Relaxed structures: Ni6In2C

One point defect at a time was put into Ni6In2C: C vacancy; In vacancy; C interstitial. The perfect cell has 36 atoms. Its lattice was held, and the atoms relaxed.

Ni6In2C (Fm-3m), relaxed in PBEsol:
{"group": "Fm-3m", "cell": {"a": 7.49}, "sites": [["C", "4a", 0, 0, 0], ["In", "8c", 0.25, 0.25, 0.25], ["Ni", "24e", 0, 0, 0.2525]]}

Ni6In2C (Fm-3m), relaxed in r2SCAN+rVV10:
{"group": "Fm-3m", "cell": {"a": 7.492}, "sites": [["C", "4a", 0, 0, 0], ["In", "8c", 0.25, 0.25, 0.25], ["Ni", "24e", 0, 0, 0.2528]]}

A neutral C vacancy in Ni6In2C (Fm-3m), 36-atom cell, relaxed in r2SCAN:
{"group": "Pm-3m", "cell": {"a": 7.519}, "sites": [["C", "3c", 0, 0.5, 0.5], ["In", "8g", 0.2468, 0.2468, 0.2468], ["Ni", "6e", 0, 0, 0.2497], ["Ni", "6f", 0.2525, 0.5, 0.5], ["Ni", "12h", 0, 0.2477, 0.5]]}

A neutral C vacancy in Ni6In2C (Fm-3m), 36-atom cell, relaxed in PBEsol:
{"group": "Pm-3m", "cell": {"a": 7.49}, "sites": [["C", "3c", 0, 0.5, 0.5], ["In", "8g", 0.247, 0.247, 0.247], ["Ni", "6e", 0, 0, 0.2495], ["Ni", "6f", 0.2528, 0.5, 0.5], ["Ni", "12h", 0, 0.2474, 0.5]]}

A neutral C vacancy in Ni6In2C (Fm-3m), 36-atom cell, relaxed in r2SCAN+rVV10:
{"group": "Pm-3m", "cell": {"a": 7.492}, "sites": [["C", "3c", 0, 0.5, 0.5], ["In", "8g", 0.2469, 0.2469, 0.2469], ["Ni", "6e", 0, 0, 0.2495], ["Ni", "6f", 0.253, 0.5, 0.5], ["Ni", "12h", 0, 0.2471, 0.5]]}

A neutral In vacancy in Ni6In2C (Fm-3m), 36-atom cell, relaxed in r2SCAN:
{"group": "P-43m", "cell": {"a": 7.519}, "sites": [["C", "4e", 0.256, 0.256, 0.744], ["In", "1a", 0, 0, 0], ["In", "3c", 0, 0.5, 0.5], ["In", "3d", 0, 0, 0.5], ["Ni", "12i", 0.0004, 0.2507, 0.7493], ["Ni", "12i", 0.2544, 0.2544, 0.4939]]}

A neutral In vacancy in Ni6In2C (Fm-3m), 36-atom cell, relaxed in PBEsol:
{"group": "P-43m", "cell": {"a": 7.49}, "sites": [["C", "4e", 0.2553, 0.2553, 0.7447], ["In", "1a", 0, 0, 0], ["In", "3c", 0, 0.5, 0.5], ["In", "3d", 0, 0, 0.5], ["Ni", "12i", 0.0001, 0.2507, 0.2507], ["Ni", "12i", 0.2547, 0.2547, 0.4941]]}

A neutral In vacancy in Ni6In2C (Fm-3m), 36-atom cell, relaxed in r2SCAN+rVV10:
{"group": "P-43m", "cell": {"a": 7.492}, "sites": [["C", "4e", 0.2558, 0.2558, 0.7442], ["In", "1a", 0, 0, 0], ["In", "3c", 0, 0.5, 0.5], ["In", "3d", 0, 0, 0.5], ["Ni", "12i", 0.0002, 0.2507, 0.2507], ["Ni", "12i", 0.2546, 0.2546, 0.4935]]}

A neutral C interstitial in Ni6In2C (Fm-3m), 36-atom cell, relaxed in r2SCAN:
{"group": "Pm-3m", "cell": {"a": 7.519}, "sites": [["C", "1a", 0, 0, 0], ["C", "1b", 0.5, 0.5, 0.5], ["C", "3c", 0, 0.5, 0.5], ["In", "8g", 0.2477, 0.2477, 0.2477], ["Ni", "6e", 0, 0, 0.2524], ["Ni", "6f", 0.2499, 0.5, 0.5], ["Ni", "12h", 0, 0.2477, 0.5]]}

A neutral C interstitial in Ni6In2C (Fm-3m), 36-atom cell, relaxed in PBEsol:
{"group": "Pm-3m", "cell": {"a": 7.49}, "sites": [["C", "1a", 0, 0, 0], ["C", "1b", 0.5, 0.5, 0.5], ["C", "3c", 0, 0.5, 0.5], ["In", "8g", 0.2478, 0.2478, 0.2478], ["Ni", "6e", 0, 0, 0.2526], ["Ni", "6f", 0.2499, 0.5, 0.5], ["Ni", "12h", 0, 0.2474, 0.5]]}

A neutral C interstitial in Ni6In2C (Fm-3m), 36-atom cell, relaxed in r2SCAN+rVV10:
{"group": "Pm-3m", "cell": {"a": 7.492}, "sites": [["C", "1a", 0, 0, 0], ["C", "1b", 0.5, 0.5, 0.5], ["C", "3c", 0, 0.5, 0.5], ["In", "8g", 0.2478, 0.2478, 0.2478], ["Ni", "6e", 0, 0, 0.2529], ["Ni", "6f", 0.2498, 0.5, 0.5], ["Ni", "12h", 0, 0.247, 0.5]]}
